Relaxed structures from a DFT study of these cases:
- a 2-atom Mn cluster on monolayer WS2
- a single Mn adatom on monolayer WS2
- a 3-atom Mn cluster on monolayer WS2
- a 4-atom Mn cluster on monolayer WS2
- a 5-atom Mn cluster on monolayer WS2
- a 6-atom Mn cluster on monolayer WS2

They can include metastable forms and reference structures, such as a clean host or a free molecule. Learned potentials proposed many of the starting structures, and made any amorphous part.

A slab (Mn6S32W16), relaxed in rev-vdW-DF2:
54
Lattice="12.6932 0 0 6.3466 10.9926 0 0 0 21.6218" pbc="T T F"
S 1.548 0.935 1.927
S 4.796 0.934 1.939
S 9.521 9.118 1.917
S 7.967 0.933 1.993
S 11.104 0.925 2.017
S 3.187 3.679 1.967
S 6.353 3.655 2.018
S 9.517 3.666 2.029
S 12.664 3.689 1.988
S 4.763 6.417 1.998
S 7.928 6.375 1.983
S 11.1 6.409 2.011
S 14.281 6.403 1.997
S 12.704 9.144 1.969
S 6.326 9.168 1.974
S 15.867 9.165 2.002
W 9.514 10.985 3.435
W 4.739 2.739 3.548
W 14.28 2.767 3.52
W 7.922 8.23 3.512
W 11.105 8.265 3.543
W 6.362 10.99 3.548
W 12.72 10.986 3.533
W 7.932 2.734 3.603
W 11.117 2.757 3.595
W 3.188 5.494 3.569
W 6.335 5.497 3.58
W 9.508 5.508 3.595
W 12.697 5.506 3.584
W 14.278 8.231 3.566
W 17.449 8.25 3.576
W 15.867 10.988 3.59
S 4.741 0.811 5.132
S 1.681 0.951 5.123
S 7.92 6.436 5.15
S 9.45 9.223 5.094
S 7.921 0.901 5.164
S 11.126 0.914 5.186
S 3.129 3.644 5.176
S 6.328 3.646 5.199
S 9.521 3.67 5.173
S 12.717 3.663 5.151
S 4.757 6.414 5.16
S 11.102 6.449 5.186
S 14.29 6.411 5.155
S 6.378 9.132 5.174
S 12.705 9.19 5.155
S 15.862 9.15 5.158
Mn 4.614 2.548 6.576
Mn 6.633 10.964 6.648
Mn 10.992 8.572 6.749
Mn 8.794 9.801 7.386
Mn 4.543 0.142 7.506
Mn 2.346 1.43 7.452

A slab (Mn6S32W16, net moment 4 μB), relaxed in PBEsol:
54
Lattice="12.5852 0 0 6.2926 10.8991 0 0 0 21.4378" pbc="T T F"
S 14.16 6.359 1.938
S 1.573 0.912 1.98
S 4.723 0.91 1.97
S 7.865 0.908 1.966
S 11.007 0.91 1.973
S 3.147 3.615 1.959
S 6.294 3.631 1.965
S 9.432 3.629 1.964
S 12.579 3.612 1.954
S 4.746 6.369 1.952
S 7.865 6.352 1.973
S 10.989 6.363 1.952
S 6.298 9.086 1.976
S 9.44 9.082 1.979
S 12.569 9.093 1.958
S 15.755 9.099 1.953
W 3.152 0.003 3.544
W 6.298 0.007 3.536
W 9.43 0.005 3.538
W 12.582 0.005 3.544
W 4.729 2.727 3.534
W 7.863 2.723 3.536
W 10.996 2.731 3.532
W 14.154 2.738 3.544
W 3.186 5.439 3.492
W 6.293 5.438 3.537
W 9.437 5.433 3.533
W 12.548 5.43 3.488
W 4.719 8.172 3.539
W 7.868 8.169 3.544
W 11.019 8.164 3.542
W 14.168 8.214 3.492
S 14.15 6.352 4.934
S 1.573 0.908 5.11
S 4.725 0.912 5.109
S 7.864 0.915 5.112
S 11.005 0.916 5.107
S 3.15 3.62 5.145
S 6.297 3.627 5.111
S 9.43 3.627 5.112
S 7.868 6.348 5.106
S 4.731 6.369 5.147
S 6.299 9.086 5.108
S 9.438 9.083 5.109
S 12.575 9.09 5.14
S 15.747 9.086 5.142
S 12.577 3.621 5.165
S 10.997 6.359 5.165
Mn 12.826 5.587 6.357
Mn 15.457 5.582 6.447
Mn 14.137 7.874 6.462
Mn 14.049 4.781 8.165
Mn 12.747 7.029 8.182
Mn 15.377 7.044 8.321

A slab (Mn6S32W16, net moment 4 μB), relaxed in rev-vdW-DF2:
54
Lattice="12.6932 0 0 6.3466 10.9926 0 0 0 21.6218" pbc="T T F"
S 1.586 0.918 2.002
S 4.761 0.916 1.988
S 7.933 0.92 1.986
S 11.104 0.917 1.994
S 3.174 3.65 1.981
S 12.686 3.649 1.979
S 6.35 3.662 1.986
S 9.511 3.659 1.985
S 4.782 6.422 1.976
S 7.933 6.409 1.994
S 11.089 6.414 1.978
S 14.28 6.412 1.965
S 6.352 9.164 2
S 9.52 9.159 2.001
S 12.68 9.169 1.98
S 15.887 9.174 1.976
W 3.208 5.489 3.527
W 12.662 5.479 3.527
W 14.289 8.279 3.527
W 3.179 0.003 3.574
W 6.351 0.009 3.561
W 9.512 0.006 3.565
W 12.69 0.005 3.576
W 4.77 2.748 3.561
W 7.931 2.746 3.569
W 11.09 2.754 3.561
W 14.275 2.76 3.572
W 6.348 5.486 3.565
W 9.517 5.479 3.561
W 4.758 8.243 3.569
W 7.935 8.239 3.576
W 11.113 8.234 3.571
S 14.276 6.41 5.009
S 1.588 0.917 5.149
S 4.767 0.92 5.147
S 7.931 0.919 5.148
S 11.098 0.923 5.146
S 6.349 3.66 5.148
S 7.936 6.402 5.145
S 6.351 9.163 5.149
S 9.521 9.161 5.149
S 3.178 3.65 5.172
S 12.686 3.648 5.201
S 9.513 3.66 5.151
S 4.774 6.422 5.179
S 11.088 6.415 5.201
S 12.683 9.171 5.169
S 15.881 9.167 5.176
Mn 12.92 5.627 6.434
Mn 15.582 5.63 6.581
Mn 14.253 7.934 6.591
Mn 14.11 4.779 8.296
Mn 12.786 7.068 8.307
Mn 15.471 7.089 8.505
